Relaxed structures from a DFT study of Zn on W's site at the ⟨100⟩ edge dislocation in W (Im-3m)

They can include metastable forms and reference structures, such as a clean host or a free molecule. Learned potentials proposed many of the starting structures, and made any amorphous part.

The defect in the dipole's cell (W587Zn), relaxed in PBEsol with the first 382 atoms held:
588
Lattice="33.445 0 0 0.0809 31.2054 2.2307 0 0 8.9226" pbc="T T T"
W 15.821 0.064 2.232
W 12.425 0.322 2.232
W 24.232 1.835 2.231
W 20.968 1.888 2.232
W 27.504 1.912 2.231
W 30.802 2.045 2.232
W 17.658 2.068 2.232
W 0.664 2.185 2.232
W 3.999 2.333 2.232
W 14.274 2.309 2.232
W 7.396 2.539 2.232
W 10.779 2.627 2.232
W 22.636 4.068 2.231
W 25.859 4.076 2.231
W 19.402 4.161 2.232
W 29.096 4.163 2.231
W 16.137 4.323 2.232
W 32.348 4.284 2.231
W 2.171 4.414 2.232
W 12.809 4.541 2.233
W 5.481 4.56 2.232
W 8.957 4.834 2.232
W 21.084 6.326 2.231
W 24.266 6.288 2.231
W 27.449 6.329 2.231
W 17.896 6.437 2.232
W 30.641 6.422 2.231
W 0.392 6.541 2.232
W 14.69 6.59 2.232
W 3.595 6.667 2.232
W 11.393 6.681 2.233
W 6.807 6.814 2.232
W 22.718 8.534 2.231
W 25.854 8.534 2.232
W 19.59 8.608 2.232
W 28.993 8.598 2.231
W 16.487 8.743 2.232
W 32.126 8.707 2.232
W 1.792 8.837 2.232
W 13.454 8.913 2.232
W 4.85 8.987 2.232
W 7.802 9.185 2.233
W 10.563 9.183 2.232
W 21.205 10.814 2.231
W 24.3 10.77 2.231
W 27.401 10.803 2.231
W 18.135 10.932 2.232
W 30.495 10.9 2.231
W 0.12 11.032 2.232
W 15.109 11.109 2.232
W 3.159 11.185 2.232
W 12.132 11.34 2.232
W 6.156 11.366 2.233
W 9.147 11.52 2.232
W 22.769 13.034 2.231
W 25.846 13.027 2.231
W 19.71 13.134 2.232
W 28.918 13.105 2.231
W 31.969 13.237 2.232
W 16.683 13.304 2.232
W 13.679 13.516 2.232
W 21.245 15.331 2.231
W 24.306 15.262 2.231
W 27.367 15.314 2.231
W 30.408 15.446 2.232
W 18.22 15.505 2.232
W 15.21 15.702 2.232
W 22.773 17.513 2.232
W 25.827 17.508 2.231
W 28.854 17.647 2.232
W 19.751 17.691 2.232
W 16.747 17.902 2.232
W 24.283 19.686 2.232
W 27.274 19.84 2.231
W 21.297 19.866 2.232
W 18.321 20.097 2.232
W 22.867 22.024 2.232
W 25.628 22.022 2.231
W 19.975 22.294 2.232
W 16.943 22.464 2.232
W 26.622 24.393 2.232
W 22.036 24.525 2.231
W 18.74 24.617 2.232
W 24.471 26.372 2.232
W 27.949 26.646 2.232
W 20.621 26.665 2.232
W 17.293 26.883 2.232
W 22.651 28.58 2.232
W 26.033 28.667 2.232
W 19.156 28.898 2.232
W 29.43 28.874 2.232
W 15.771 29.138 2.232
W 24.314 30.817 2.231
W 21.004 30.885 2.232
W 27.634 30.936 2.232
W 17.608 31.142 2.232
W 30.98 31.095 2.232
W 14.101 0.205 4.463
W 22.601 1.844 4.462
W 25.863 1.861 4.462
W 19.317 1.969 4.462
W 29.15 1.976 4.462
W 32.454 2.115 4.462
W 15.971 2.182 4.463
W 2.324 2.257 4.463
W 5.684 2.424 4.463
W 12.457 2.529 4.462
W 9.075 2.605 4.463
W 21.022 4.102 4.462
W 24.245 4.059 4.462
W 27.475 4.113 4.462
W 17.77 4.238 4.462
W 30.719 4.221 4.462
W 0.532 4.348 4.462
W 14.488 4.428 4.463
W 3.808 4.481 4.462
W 7.179 4.674 4.463
W 10.594 4.912 4.462
W 22.674 6.297 4.462
W 25.855 6.3 4.462
W 19.489 6.374 4.462
W 29.042 6.37 4.462
W 16.29 6.512 4.463
W 32.237 6.48 4.462
W 1.988 6.603 4.462
W 5.187 6.731 4.463
W 13.061 6.655 4.463
W 8.479 6.904 4.462
W 24.284 8.525 4.462
W 21.151 8.563 4.462
W 27.423 8.559 4.462
W 30.56 8.65 4.462
W 18.032 8.67 4.462
W 0.24 8.77 4.463
W 14.951 8.826 4.463
W 3.329 8.908 4.463
W 11.968 9.009 4.462
W 6.335 9.067 4.464
W 9.197 9.36 4.463
W 22.75 10.782 4.462
W 25.85 10.777 4.462
W 28.95 10.845 4.462
W 19.666 10.865 4.462
W 16.614 11.014 4.463
W 32.033 10.962 4.462
W 1.644 11.107 4.463
W 13.614 11.212 4.463
W 4.661 11.273 4.463
W 7.637 11.475 4.463
W 10.658 11.481 4.463
W 24.307 13.019 4.462
W 21.236 13.073 4.462
W 27.384 13.057 4.462
W 18.192 13.211 4.462
W 30.446 13.166 4.462
W 0.043 13.313 4.463
W 15.179 13.408 4.463
W 12.176 13.619 4.463
W 22.773 15.28 4.462
W 25.84 15.273 4.462
W 19.729 15.409 4.462
W 28.889 15.375 4.462
W 16.715 15.603 4.463
W 24.299 17.484 4.462
W 21.254 17.587 4.462
W 27.344 17.567 4.462
W 18.251 17.799 4.463
W 22.772 19.725 4.462
W 25.793 19.731 4.462
W 28.769 19.934 4.463
W 19.815 19.994 4.463
W 16.815 20.193 4.462
W 24.233 21.846 4.462
W 27.095 22.14 4.462
W 21.462 22.197 4.463
W 18.479 22.38 4.463
W 24.951 24.303 4.463
W 28.242 24.476 4.462
W 20.368 24.551 4.462
W 17.139 24.695 4.463
W 22.834 26.295 4.463
W 26.25 26.533 4.463
W 18.942 26.778 4.462
W 24.354 28.601 4.462
W 20.972 28.678 4.463
W 27.746 28.783 4.462
W 17.459 29.025 4.463
W 22.663 30.819 4.462
W 25.969 30.86 4.463
W 19.329 31.001 4.462
W 29.31 31.017 4.463
W 15.821 0.064 6.694
W 12.425 0.322 6.694
W 24.232 1.835 6.693
W 20.968 1.888 6.693
W 27.504 1.912 6.693
W 30.802 2.045 6.693
W 17.658 2.068 6.693
W 0.664 2.185 6.693
W 3.999 2.333 6.693
W 14.274 2.309 6.694
W 7.396 2.539 6.694
W 10.779 2.627 6.694
W 22.636 4.068 6.693
W 25.859 4.076 6.693
W 19.402 4.161 6.693
W 29.096 4.163 6.693
W 16.137 4.323 6.693
W 32.348 4.284 6.693
W 2.171 4.414 6.693
W 12.809 4.541 6.694
W 5.481 4.56 6.694
W 8.957 4.834 6.694
W 21.084 6.326 6.693
W 24.266 6.288 6.693
W 27.449 6.329 6.693
W 17.896 6.437 6.693
W 30.641 6.422 6.693
W 0.392 6.541 6.693
W 14.69 6.59 6.693
W 3.595 6.667 6.693
W 11.393 6.681 6.694
W 6.807 6.814 6.693
W 22.718 8.534 6.693
W 25.854 8.534 6.693
W 19.59 8.608 6.693
W 28.993 8.598 6.693
W 16.487 8.743 6.693
W 32.126 8.707 6.693
W 1.792 8.837 6.693
W 13.454 8.913 6.693
W 4.85 8.987 6.694
W 7.802 9.185 6.694
W 10.563 9.183 6.694
W 21.205 10.814 6.693
W 24.3 10.77 6.692
W 27.401 10.803 6.693
W 18.135 10.932 6.693
W 30.495 10.9 6.693
W 0.12 11.032 6.693
W 15.109 11.109 6.693
W 3.159 11.185 6.693
W 12.132 11.34 6.693
W 6.156 11.366 6.694
W 9.147 11.52 6.694
W 22.769 13.034 6.693
W 25.846 13.027 6.693
W 19.71 13.134 6.693
W 28.918 13.105 6.693
W 31.969 13.237 6.693
W 16.683 13.304 6.693
W 13.679 13.516 6.694
W 21.245 15.331 6.693
W 24.306 15.262 6.693
W 27.367 15.314 6.692
W 30.408 15.446 6.693
W 18.22 15.505 6.693
W 15.21 15.702 6.693
W 22.773 17.513 6.693
W 25.827 17.508 6.693
W 28.854 17.647 6.693
W 19.751 17.691 6.693
W 16.747 17.902 6.693
W 24.283 19.686 6.693
W 27.274 19.84 6.693
W 21.297 19.866 6.693
W 18.321 20.097 6.693
W 22.867 22.024 6.693
W 25.628 22.022 6.692
W 19.975 22.294 6.693
W 16.943 22.464 6.693
W 26.622 24.393 6.693
W 22.036 24.525 6.692
W 18.74 24.617 6.693
W 24.471 26.372 6.693
W 27.949 26.646 6.693
W 20.621 26.665 6.693
W 17.293 26.883 6.693
W 22.651 28.58 6.693
W 26.033 28.667 6.693
W 19.156 28.898 6.693
W 29.43 28.874 6.694
W 15.771 29.138 6.694
W 24.314 30.817 6.693
W 21.004 30.885 6.693
W 27.634 30.936 6.693
W 17.608 31.142 6.693
W 30.98 31.095 6.693
W 14.101 0.205 8.925
W 22.601 1.844 8.924
W 25.863 1.861 8.924
W 19.317 1.969 8.924
W 29.15 1.976 8.924
W 32.454 2.115 8.924
W 15.971 2.182 8.924
W 2.324 2.257 8.924
W 5.684 2.424 8.925
W 12.457 2.529 8.924
W 9.075 2.605 8.925
W 21.022 4.102 8.924
W 24.245 4.059 8.924
W 27.475 4.113 8.924
W 17.77 4.238 8.924
W 30.719 4.221 8.924
W 0.532 4.348 8.924
W 14.488 4.428 8.925
W 3.808 4.481 8.924
W 7.179 4.674 8.924
W 10.594 4.912 8.924
W 22.674 6.297 8.924
W 25.855 6.3 8.924
W 19.489 6.374 8.924
W 29.042 6.37 8.923
W 16.29 6.512 8.924
W 32.237 6.48 8.924
W 1.988 6.603 8.924
W 5.187 6.731 8.925
W 13.061 6.655 8.925
W 8.479 6.904 8.924
W 24.284 8.525 8.924
W 21.151 8.563 8.924
W 27.423 8.559 8.924
W 30.56 8.65 8.924
W 18.032 8.67 8.924
W 0.24 8.77 8.924
W 14.951 8.826 8.924
W 3.329 8.908 8.924
W 11.968 9.009 8.924
W 6.335 9.067 8.925
W 9.196 9.36 8.925
W 22.75 10.782 8.924
W 25.85 10.777 8.924
W 28.95 10.845 8.924
W 19.666 10.865 8.924
W 16.614 11.014 8.925
W 32.033 10.962 8.924
W 1.644 11.107 8.925
W 13.614 11.212 8.924
W 4.661 11.273 8.925
W 7.637 11.475 8.925
W 10.658 11.481 8.925
W 24.307 13.019 8.924
W 21.236 13.073 8.924
W 27.384 13.057 8.924
W 18.192 13.211 8.924
W 30.446 13.166 8.924
W 0.043 13.313 8.925
W 15.179 13.408 8.924
W 12.176 13.619 8.925
W 22.773 15.28 8.924
W 25.84 15.273 8.924
W 19.729 15.409 8.924
W 28.889 15.375 8.924
W 16.715 15.603 8.924
W 24.299 17.484 8.923
W 21.254 17.587 8.923
W 27.344 17.567 8.923
W 18.251 17.799 8.923
W 22.772 19.725 8.923
W 25.793 19.731 8.923
W 28.769 19.934 8.923
W 19.815 19.994 8.923
W 16.815 20.193 8.923
W 24.233 21.846 8.923
W 27.095 22.14 8.923
W 21.462 22.197 8.924
W 18.479 22.38 8.923
W 24.951 24.303 8.924
W 28.242 24.476 8.923
W 20.368 24.551 8.923
W 17.139 24.695 8.923
W 22.834 26.295 8.924
W 26.25 26.533 8.923
W 18.942 26.778 8.923
W 24.354 28.601 8.923
W 20.972 28.678 8.924
W 27.746 28.783 8.923
W 17.459 29.025 8.923
W 22.663 30.819 8.923
W 25.969 30.86 8.923
W 19.329 31.001 8.923
W 29.31 31.017 8.923
W 2.45 0.112 2.232
W 5.795 0.269 2.232
W 9.115 0.389 2.233
W 1.558 13.393 2.232
W 4.576 13.56 2.233
W 7.603 13.699 2.233
W 10.657 13.694 2.232
W 33.437 15.604 2.232
W 3.022 15.762 2.234
W 6.063 15.894 2.231
W 9.124 15.946 2.234
W 12.184 15.876 2.232
W 31.873 17.815 2.232
W 1.462 17.972 2.232
W 4.513 18.099 2.23
W 13.718 18.074 2.232
W 7.582 18.177 2.229
W 10.658 18.175 2.232
W 30.271 20.022 2.232
W 33.311 20.175 2.233
W 2.936 20.307 2.23
W 15.294 20.276 2.231
W 9.128 20.439 2.231
W 12.222 20.394 2.233
W 28.579 22.219 2.232
W 31.638 22.37 2.232
W 1.301 22.499 2.235
W 4.426 22.607 2.21
W 13.839 22.599 2.231
W 7.584 22.673 2.211
W 10.713 22.672 2.236
W 29.834 24.54 2.231
W 33.04 24.665 2.233
W 2.789 24.782 2.23
W 15.533 24.769 2.231
W 9.162 24.916 2.231
W 12.343 24.88 2.233
W 31.26 26.792 2.232
W 1.085 26.92 2.232
W 4.335 27.045 2.229
W 14.025 27.045 2.232
W 7.569 27.133 2.229
W 10.79 27.136 2.232
W 32.765 29.022 2.231
W 2.629 29.159 2.234
W 5.925 29.292 2.231
W 12.461 29.318 2.232
W 9.196 29.369 2.234
W 6.028 20.424 2.253
W 5.98 24.853 2.256
W 0.783 0.036 4.463
W 4.12 0.188 4.462
W 7.46 0.345 4.462
W 10.766 0.388 4.463
W 3.068 13.475 4.463
W 6.086 13.64 4.463
W 9.131 13.723 4.463
W 31.923 15.524 4.463
W 1.506 15.683 4.463
W 4.541 15.833 4.463
W 13.701 15.798 4.463
W 7.59 15.936 4.463
W 10.657 15.926 4.463
W 30.363 17.733 4.463
W 33.389 17.894 4.463
W 2.985 18.041 4.463
W 15.237 17.997 4.462
W 6.045 18.148 4.463
W 12.191 18.134 4.463
W 9.121 18.19 4.463
W 31.786 20.101 4.463
W 1.396 20.243 4.463
W 4.473 20.343 4.463
W 13.762 20.343 4.462
W 7.585 20.413 4.463
W 10.679 20.425 4.463
W 30.104 22.298 4.462
W 33.203 22.436 4.463
W 15.395 22.537 4.463
W 2.909 22.556 4.463
W 12.265 22.643 4.463
Zn 6.003 22.655 4.463
W 9.106 22.679 4.463
W 31.442 24.603 4.463
W 1.191 24.725 4.463
W 13.938 24.833 4.462
W 4.373 24.853 4.464
W 7.585 24.923 4.463
W 10.757 24.908 4.463
W 29.623 26.726 4.462
W 32.902 26.859 4.463
W 2.712 26.982 4.463
W 15.658 26.968 4.462
W 5.955 27.093 4.463
W 9.182 27.145 4.463
W 12.403 27.104 4.463
W 31.106 28.95 4.462
W 0.975 29.092 4.463
W 4.28 29.228 4.463
W 14.112 29.237 4.463
W 7.565 29.343 4.463
W 10.828 29.364 4.463
W 32.648 31.169 4.462
W 2.451 0.11 6.693
W 5.795 0.269 6.694
W 9.114 0.387 6.694
W 1.558 13.392 6.694
W 4.576 13.56 6.693
W 7.603 13.699 6.694
W 10.657 13.694 6.694
W 33.437 15.604 6.694
W 3.022 15.762 6.692
W 6.063 15.894 6.695
W 9.124 15.947 6.692
W 12.184 15.876 6.694
W 31.873 17.815 6.693
W 1.462 17.972 6.693
W 4.513 18.099 6.697
W 13.718 18.073 6.693
W 7.581 18.177 6.697
W 10.658 18.175 6.693
W 30.271 20.022 6.693
W 33.311 20.176 6.692
W 2.937 20.307 6.695
W 15.294 20.276 6.693
W 6.028 20.424 6.673
W 9.128 20.438 6.695
W 12.222 20.394 6.692
W 28.579 22.22 6.692
W 31.638 22.37 6.694
W 1.301 22.498 6.69
W 4.426 22.607 6.715
W 13.838 22.599 6.693
W 7.584 22.672 6.714
W 10.713 22.673 6.69
W 29.834 24.54 6.694
W 33.039 24.665 6.692
W 2.789 24.781 6.696
W 15.532 24.769 6.694
W 5.98 24.852 6.67
W 9.162 24.917 6.695
W 12.343 24.879 6.693
W 31.26 26.792 6.693
W 1.085 26.92 6.694
W 4.335 27.045 6.697
W 14.025 27.045 6.693
W 7.569 27.132 6.697
W 10.79 27.136 6.694
W 32.766 29.022 6.694
W 2.628 29.159 6.692
W 5.925 29.292 6.695
W 12.461 29.319 6.694
W 9.197 29.369 6.692
W 0.783 0.036 8.923
W 4.119 0.189 8.924
W 7.46 0.345 8.925
W 10.766 0.388 8.924
W 3.068 13.476 8.924
W 6.086 13.639 8.925
W 9.13 13.725 8.925
W 31.923 15.524 8.924
W 1.507 15.684 8.924
W 4.541 15.831 8.924
W 13.7 15.798 8.924
W 7.589 15.935 8.925
W 10.656 15.928 8.924
W 30.362 17.732 8.924
W 33.388 17.896 8.924
W 2.985 18.041 8.924
W 15.237 17.996 8.924
W 12.193 18.135 8.924
W 6.046 18.162 8.925
W 9.121 18.189 8.924
W 31.787 20.1 8.924
W 1.4 20.247 8.924
W 13.761 20.343 8.924
W 4.482 20.353 8.924
W 7.576 20.422 8.924
W 10.675 20.428 8.924
W 30.103 22.299 8.924
W 33.195 22.436 8.924
W 15.395 22.537 8.924
W 2.871 22.556 8.924
W 6.006 22.646 8.924
W 12.273 22.644 8.924
W 9.142 22.682 8.924
W 31.444 24.603 8.924
W 1.197 24.724 8.924
W 4.39 24.842 8.924
W 13.937 24.833 8.924
W 7.57 24.912 8.924
W 10.75 24.907 8.924
W 29.622 26.726 8.924
W 32.9 26.857 8.924
W 2.713 26.984 8.924
W 15.659 26.969 8.924
W 5.955 27.078 8.924
W 9.182 27.146 8.924
W 12.406 27.103 8.924
W 31.105 28.95 8.924
W 0.976 29.09 8.924
W 4.28 29.23 8.924
W 14.111 29.237 8.924
W 7.566 29.345 8.924
W 10.827 29.362 8.924
W 32.648 31.17 8.924

The defect in the perfect supercell (W251Zn), relaxed in PBEsol with the first 46 atoms held:
252
Lattice="22.0824 0 0 11.0412 20.0759 0 0 0 8.9226" pbc="T T T"
W 11.041 2.231 0
W 11.041 6.692 0
W 6.309 8.923 0
W 9.464 8.923 0
W 12.619 8.923 0
W 17.35 11.153 0
W 20.505 11.153 0
W 23.66 11.153 0
W 22.082 13.384 0
W 22.082 17.845 0
W 11.041 0 2.231
W 11.041 4.461 2.231
W 9.464 6.692 2.231
W 12.619 6.692 2.231
W 7.887 8.923 2.231
W 11.041 8.923 2.231
W 14.196 8.923 2.231
W 18.928 11.153 2.231
W 22.082 11.153 2.231
W 25.237 11.153 2.231
W 20.505 13.384 2.231
W 23.66 13.384 2.231
W 22.082 15.615 2.231
W 11.041 2.231 4.461
W 11.041 6.692 4.461
W 6.309 8.923 4.461
W 9.464 8.923 4.461
W 12.619 8.923 4.461
W 17.35 11.153 4.461
W 20.505 11.153 4.461
W 23.66 11.153 4.461
W 22.082 13.384 4.461
W 22.082 17.845 4.461
W 11.041 0 6.692
W 11.041 4.461 6.692
W 9.464 6.692 6.692
W 12.619 6.692 6.692
W 7.887 8.923 6.692
W 11.041 8.923 6.692
W 14.196 8.923 6.692
W 18.928 11.153 6.692
W 22.082 11.153 6.692
W 25.237 11.153 6.692
W 20.505 13.384 6.692
W 23.66 13.384 6.692
W 22.082 15.615 6.692
Zn 0.001 0 0
W 6.299 0 -0.001
W 9.462 0 -0.001
W 12.62 0 0.001
W 15.784 0 0
W 18.961 0.001 0.001
W 1.589 2.248 0.001
W 4.734 2.23 0.001
W 7.886 2.23 0
W 14.197 2.23 0
W 17.349 2.229 -0.001
W 3.153 4.458 0
W 6.307 4.462 0
W 9.463 4.461 0
W 12.619 4.461 0
W 15.777 4.462 0
W 18.93 4.458 0
W 22.082 4.46 0
W 4.732 6.693 0.001
W 7.887 6.693 0
W 14.196 6.692 0
W 17.35 6.692 0
W 20.505 6.688 0
W 23.658 6.688 0
W 15.774 8.922 0
W 18.928 8.922 0
W 22.082 8.921 0
W 25.237 8.923 0
W 7.887 11.154 0
W 11.042 11.155 0
W 14.196 11.153 0
W 26.815 11.155 0.001
W 9.466 13.388 0
W 12.619 13.388 0
W 15.774 13.383 0
W 18.928 13.384 0
W 25.236 13.384 0
W 28.392 13.384 -0.001
W 11.042 15.616 -0.001
W 14.194 15.618 0
W 17.347 15.614 0
W 20.504 15.615 0
W 23.66 15.615 0
W 26.817 15.614 0
W 29.971 15.618 0
W 12.632 17.829 0.001
W 15.775 17.847 0
W 18.927 17.846 0
W 25.238 17.846 -0.001
W 1.588 0.001 2.25
W 4.735 0.001 2.228
W 7.886 0 2.23
W 14.196 0 2.232
W 17.347 -0.001 2.228
W 3.154 2.229 2.232
W 6.308 2.23 2.229
W 9.463 2.23 2.231
W 12.619 2.231 2.231
W 15.775 2.23 2.23
W 18.929 2.229 2.233
W 22.082 2.208 2.207
W 4.73 4.46 2.231
W 7.886 4.461 2.231
W 14.197 4.461 2.23
W 17.353 4.459 2.23
W 20.507 4.461 2.234
W 23.659 4.463 2.235
W 6.309 6.693 2.231
W 15.774 6.692 2.231
W 18.928 6.689 2.228
W 22.082 6.69 2.232
W 25.237 6.69 2.228
W 17.351 8.922 2.231
W 20.505 8.921 2.23
W 23.659 8.921 2.23
W 26.814 8.924 2.232
W 6.31 11.153 2.23
W 9.465 11.155 2.23
W 12.619 11.155 2.23
W 15.773 11.153 2.232
W 7.887 13.387 2.229
W 11.042 13.386 2.232
W 14.196 13.387 2.228
W 17.35 13.384 2.231
W 26.815 13.385 2.231
W 9.466 15.614 2.233
W 12.617 15.615 2.234
W 15.771 15.617 2.23
W 18.927 15.615 2.231
W 25.237 15.615 2.23
W 28.394 15.617 2.23
W 14.195 17.848 2.232
W 17.349 17.846 2.229
W 20.504 17.846 2.23
W 23.66 17.845 2.231
W 26.816 17.846 2.23
W 29.97 17.847 2.233
W 11.042 17.87 2.207
W 20.494 0 2.251
W 0 0 4.461
W 3.152 0.001 4.461
W 6.304 0 4.461
W 9.462 0 4.461
W 12.62 0 4.462
W 15.779 0 4.462
W 18.931 0 4.461
W 1.575 2.237 4.461
W 4.728 2.229 4.461
W 7.885 2.231 4.462
W 14.198 2.231 4.461
W 17.355 2.228 4.462
W 20.509 2.235 4.461
W 22.082 4.448 4.462
W 3.153 4.46 4.461
W 6.308 4.461 4.461
W 9.463 4.461 4.461
W 12.619 4.461 4.461
W 15.775 4.46 4.462
W 18.93 4.46 4.462
W 4.731 6.692 4.462
W 7.886 6.692 4.462
W 14.196 6.691 4.461
W 17.351 6.69 4.461
W 20.505 6.691 4.461
W 23.659 6.691 4.462
W 15.774 8.922 4.462
W 18.928 8.921 4.462
W 22.082 8.922 4.461
W 25.237 8.921 4.461
W 7.887 11.156 4.461
W 11.042 11.154 4.461
W 14.195 11.155 4.461
W 26.815 11.155 4.462
W 9.465 13.385 4.461
W 12.619 13.386 4.461
W 15.773 13.385 4.462
W 18.927 13.384 4.462
W 25.237 13.384 4.461
W 28.393 13.385 4.461
W 11.042 15.628 4.461
W 14.194 15.616 4.461
W 17.349 15.616 4.461
W 20.504 15.615 4.461
W 23.66 15.615 4.461
W 26.816 15.616 4.462
W 29.971 15.617 4.461
W 12.615 17.841 4.461
W 15.768 17.848 4.461
W 18.925 17.845 4.461
W 25.239 17.846 4.461
W 28.396 17.848 4.462
W 31.55 17.84 4.461
W 1.59 0.001 6.671
W 4.736 0.001 6.694
W 7.887 0 6.691
W 14.196 0 6.692
W 17.348 0 6.695
W 20.495 0 6.672
W 3.154 2.229 6.69
W 6.308 2.23 6.693
W 9.464 2.231 6.692
W 12.619 2.23 6.692
W 15.774 2.23 6.693
W 18.929 2.228 6.691
W 22.083 2.207 6.716
W 4.73 4.459 6.692
W 7.886 4.461 6.693
W 14.197 4.461 6.692
W 17.353 4.459 6.692
W 20.507 4.461 6.689
W 23.659 4.462 6.689
W 6.309 6.692 6.692
W 15.774 6.692 6.692
W 18.928 6.689 6.694
W 22.082 6.69 6.691
W 25.237 6.69 6.694
W 17.351 8.922 6.691
W 20.505 8.921 6.692
W 23.659 8.921 6.693
W 26.814 8.924 6.693
W 6.31 11.153 6.691
W 9.465 11.155 6.692
W 12.619 11.155 6.692
W 15.773 11.153 6.692
W 7.887 13.387 6.694
W 11.042 13.386 6.691
W 14.196 13.387 6.694
W 17.35 13.384 6.692
W 26.814 13.384 6.692
W 9.466 15.613 6.688
W 12.617 15.615 6.688
W 15.771 15.617 6.692
W 18.926 15.615 6.693
W 25.238 15.615 6.692
W 28.394 15.617 6.692
W 14.195 17.847 6.689
W 17.349 17.846 6.693
W 20.504 17.845 6.692
W 23.66 17.846 6.692
W 26.815 17.846 6.693
W 29.97 17.847 6.69
W 11.042 17.869 6.715
W 3.122 0 8.921
W 20.493 2.247 8.922
W 28.39 17.846 8.922
W 31.535 17.828 8.921
